Relaxed structures from a DFT study of PH3 adsorbed on amorphous InGaZnO4 with 6.9 OH per nm²

They can include metastable forms and reference structures, such as a clean host or a free molecule. Learned potentials proposed many of the starting structures, and made any amorphous part.

A slab (Ga12H17In12O55PZn12), relaxed in r2SCAN+rVV10 with the first 49 atoms held:
109
Lattice="10.829 0 0 0.3179 10.7511 0 0 0 29" pbc="T T F"
H 6.159 1.301 5.038
H 9.985 6.903 5
O 6.706 1.677 5.732
H 1.831 8.44 5.737
O 10.09 6.826 5.95
H 6.772 5.285 6.134
O 8.868 9.608 6.05
O 2.513 8.651 6.381
H 3.297 10.146 6.561
Zn 3.717 7.121 6.902
Zn 6.086 3.032 7.03
O 6.423 4.947 6.963
O 2.601 5.678 7.016
In 7.698 0.346 7.124
Zn 0.766 6.134 7.088
Ga 9.493 8.29 7.071
O 3.888 10.652 7.162
O 5.386 7.717 7.442
O 4.489 2.702 8.114
O 0.259 7.92 8.051
O 1.716 3.176 8.243
Zn 1.709 9.127 8.236
Ga 4.83 9.322 8.173
O 7.258 2.042 8.269
In 2.622 1.39 8.402
H 9.552 5.044 8.396
O 10.501 5.272 8.447
O 8.415 7.617 8.45
O 6.345 10.305 8.376
In 3.377 4.463 8.578
In 6.727 6.307 8.645
O 9.246 10.389 8.787
O 0.994 0.127 8.881
O 3.435 8.629 9.243
In 5.629 1.426 9.6
O 8.09 4.944 9.619
O 4.987 5.459 9.582
Ga 10.218 0.599 9.681
O 9.913 2.411 9.734
Zn 8.079 2.971 9.749
In 10.23 7.105 9.838
In 7.68 9.351 9.783
In 0.573 3.853 9.89
O 3.678 0.929 10.12
O 2.184 5.177 10.183
Zn 4.381 7.154 10.381
O 6.287 7.765 10.385
O 6.467 2.804 10.964
Zn 2.419 8.977 10.968
O 0.57 8.495 10.886
O 6.595 0.081 10.974
O 1.537 2.353 11.104
O 10.387 5.519 11.207
Zn 5.684 4.582 11.291
O 8.774 8.32 11.447
O 9.964 0.339 11.522
Ga 8.675 4.941 11.471
Ga 2.898 1.192 11.86
O 3.313 7.325 11.907
Ga 7.122 7.544 12.073
Ga 10.287 9.334 12.085
O 7.178 5.72 12.211
O 8.88 3.265 12.266
In 2.317 5.435 12.267
O 3.059 10.104 12.321
In 10.748 2.187 12.428
In 6.577 1.296 12.582
O 4.261 4.61 12.648
O 4.458 1.637 12.872
Zn 4.13 8.623 13.137
O 6.034 8.495 13.194
O 1.638 1.338 13.434
O 1 4.083 13.507
Ga 4.717 3.233 13.742
O 1.338 6.628 13.803
O 10.834 9.624 13.827
O 6.586 2.962 13.979
O 7.465 0.081 14.067
Ga 8.424 3.356 14.133
Zn 1.925 10.297 14.168
H 1.885 7.3 14.263
O 9.166 5.016 14.409
O 9.834 2.123 14.467
O 8.395 7.979 14.523
Ga 7.041 9.227 14.566
Zn 9.28 0.316 14.71
Ga 0.234 5.383 14.707
O 2.948 8.695 14.731
In 1.469 2.558 15.072
O 3.608 3.196 15.263
Zn 10.314 8.439 15.262
Ga 8.524 6.399 15.463
H 3.43 8.782 15.561
H 3.602 4.031 15.747
O 10.334 6.683 15.95
O 1.454 0.676 16.008
O 6.047 9.171 16.088
O 0.981 4.306 16.154
O 10.007 10.077 16.363
H 0.675 0.416 16.52
H 5.878 10.04 16.46
O 7.169 5.966 16.557
P 7.644 3.02 16.736
H 6.642 6.75 16.754
H 7.577 1.631 17.011
H 6.302 3.322 17.022
H 0.536 4.402 17
H 9.334 9.989 17.043
H 8.195 3.397 17.983

A slab (Ga12H17In12O55PZn12), relaxed in r2SCAN+rVV10 with the first 49 atoms held:
109
Lattice="10.829 0 0 0.3179 10.7511 0 0 0 29" pbc="T T F"
H 6.159 1.301 5.038
H 9.985 6.903 5
O 6.706 1.677 5.732
H 1.831 8.44 5.737
O 10.09 6.826 5.95
H 6.772 5.285 6.134
O 8.868 9.608 6.05
O 2.513 8.651 6.381
H 3.297 10.146 6.561
Zn 3.717 7.121 6.902
Zn 6.086 3.032 7.03
O 6.423 4.947 6.963
O 2.601 5.678 7.016
In 7.698 0.346 7.124
Zn 0.766 6.134 7.088
Ga 9.493 8.29 7.071
O 3.888 10.652 7.162
O 5.386 7.717 7.442
O 4.489 2.702 8.114
O 0.259 7.92 8.051
O 1.716 3.176 8.243
Zn 1.709 9.127 8.236
Ga 4.83 9.322 8.173
O 7.258 2.042 8.269
In 2.622 1.39 8.402
H 9.552 5.044 8.396
O 10.501 5.272 8.447
O 8.415 7.617 8.45
O 6.345 10.305 8.376
In 3.377 4.463 8.578
In 6.727 6.307 8.645
O 9.246 10.389 8.787
O 0.994 0.127 8.881
O 3.435 8.629 9.243
In 5.629 1.426 9.6
O 8.09 4.944 9.619
O 4.987 5.459 9.582
Ga 10.218 0.599 9.681
O 9.913 2.411 9.734
Zn 8.079 2.971 9.749
In 10.23 7.105 9.838
In 7.68 9.351 9.783
In 0.573 3.853 9.89
O 3.678 0.929 10.12
O 2.184 5.177 10.183
Zn 4.381 7.154 10.381
O 6.287 7.765 10.385
O 6.467 2.804 10.964
Zn 2.419 8.977 10.968
O 0.566 8.487 10.909
O 6.577 0.073 10.968
O 1.539 2.364 11.121
O 10.404 5.535 11.209
Zn 5.676 4.576 11.291
Ga 8.686 4.973 11.437
O 9.981 0.322 11.531
O 8.772 8.316 11.47
Ga 2.895 1.197 11.864
O 3.306 7.321 11.905
Ga 7.118 7.535 12.06
Ga 10.299 9.321 12.135
O 8.902 3.283 12.177
O 7.187 5.712 12.208
In 2.311 5.433 12.279
O 3.052 10.115 12.308
In 10.752 2.168 12.441
In 6.541 1.276 12.586
O 4.265 4.614 12.658
O 4.449 1.661 12.879
Zn 4.139 8.636 13.106
O 6.042 8.443 13.207
O 1.633 1.329 13.459
O 0.969 4.084 13.517
Ga 4.739 3.251 13.763
O 1.363 6.595 13.863
O 10.823 9.596 13.893
O 7.44 0.055 14.022
O 6.603 2.954 14.009
Ga 8.402 3.377 13.986
Zn 1.918 10.288 14.21
H 1.889 7.276 14.317
O 9.743 2.137 14.434
O 9.111 4.99 14.448
Ga 6.988 9.236 14.587
Zn 9.233 0.317 14.699
Ga 0.193 5.367 14.738
O 8.372 8.054 14.755
O 3.113 8.811 14.773
In 1.494 2.578 15.079
O 3.622 3.179 15.271
H 3.796 9.048 15.425
Ga 8.467 6.384 15.517
Zn 10.358 8.497 15.497
H 3.715 3.927 15.872
O 5.76 9.392 15.934
O 1.373 0.72 16.043
O 10.271 6.62 15.988
O 0.961 4.292 16.181
H 5.759 10.275 16.313
O 9.85 10.212 16.43
H 0.555 0.518 16.522
O 7.067 5.849 16.501
H 6.516 6.602 16.735
H 0.442 4.316 16.991
H 2.283 7.082 17.007
H 9.088 10.174 17.015
P 1.54 8.273 17.147
H 2.59 9.093 17.62
H 0.989 7.959 18.413

A slab (Ga12H17In12O55PZn12), relaxed in r2SCAN+rVV10 with the first 49 atoms held:
109
Lattice="10.829 0 0 0.3179 10.7511 0 0 0 29" pbc="T T F"
H 6.159 1.301 5.038
H 9.985 6.903 5
O 6.706 1.677 5.732
H 1.831 8.44 5.737
O 10.09 6.826 5.95
H 6.772 5.285 6.134
O 8.868 9.608 6.05
O 2.513 8.651 6.381
H 3.297 10.146 6.561
Zn 3.717 7.121 6.902
Zn 6.086 3.032 7.03
O 6.423 4.947 6.963
O 2.601 5.678 7.016
In 7.698 0.346 7.124
Zn 0.766 6.134 7.088
Ga 9.493 8.29 7.071
O 3.888 10.652 7.162
O 5.386 7.717 7.442
O 4.489 2.702 8.114
O 0.259 7.92 8.051
O 1.716 3.176 8.243
Zn 1.709 9.127 8.236
Ga 4.83 9.322 8.173
O 7.258 2.042 8.269
In 2.622 1.39 8.402
H 9.552 5.044 8.396
O 10.501 5.272 8.447
O 8.415 7.617 8.45
O 6.345 10.305 8.376
In 3.377 4.463 8.578
In 6.727 6.307 8.645
O 9.246 10.389 8.787
O 0.994 0.127 8.881
O 3.435 8.629 9.243
In 5.629 1.426 9.6
O 8.09 4.944 9.619
O 4.987 5.459 9.582
Ga 10.218 0.599 9.681
O 9.913 2.411 9.734
Zn 8.079 2.971 9.749
In 10.23 7.105 9.838
In 7.68 9.351 9.783
In 0.573 3.853 9.89
O 3.678 0.929 10.12
O 2.184 5.177 10.183
Zn 4.381 7.154 10.381
O 6.287 7.765 10.385
O 6.467 2.804 10.964
Zn 2.419 8.977 10.968
O 0.566 8.506 10.878
O 6.582 0.074 10.971
O 1.539 2.362 11.115
O 10.399 5.54 11.213
Zn 5.675 4.574 11.293
Ga 8.678 4.98 11.434
O 8.767 8.321 11.436
O 9.962 0.347 11.521
Ga 2.895 1.194 11.86
O 3.3 7.317 11.906
Ga 7.121 7.543 12.088
Ga 10.274 9.34 12.072
O 8.91 3.306 12.2
O 7.183 5.715 12.215
In 2.311 5.422 12.28
O 3.051 10.106 12.323
In 10.754 2.184 12.448
In 6.536 1.257 12.596
O 4.26 4.597 12.655
O 4.449 1.642 12.877
Zn 4.103 8.615 13.144
O 6.004 8.474 13.205
O 1.635 1.338 13.445
O 0.964 4.057 13.53
Ga 4.723 3.232 13.767
O 1.344 6.567 13.845
O 10.813 9.619 13.813
O 7.434 0.026 14.049
O 6.595 2.931 14.013
Ga 8.395 3.345 14.003
Zn 1.885 10.296 14.162
H 1.864 7.272 14.284
O 9.729 2.098 14.432
O 8.391 7.889 14.423
O 9.107 4.909 14.594
Ga 7.06 9.162 14.562
Zn 9.231 0.3 14.727
O 2.905 8.695 14.727
Ga 0.208 5.331 14.758
In 1.539 2.554 15.094
Zn 10.297 8.404 15.209
O 3.625 3.167 15.275
Ga 8.497 6.387 15.52
H 3.337 8.799 15.581
H 3.689 4.003 15.787
O 10.327 6.674 15.94
O 1.423 0.657 16
O 0.915 4.233 16.202
O 6.192 9.068 16.159
H 4.615 7.197 16.329
O 9.951 10.015 16.336
H 0.649 0.416 16.527
H 6.019 9.927 16.554
O 7.153 6.208 16.683
P 3.917 6.054 16.777
H 6.774 7.087 16.828
H 0.385 4.233 17.003
H 9.284 9.927 17.022
H 2.713 6.724 17.105
H 4.453 6.074 18.085
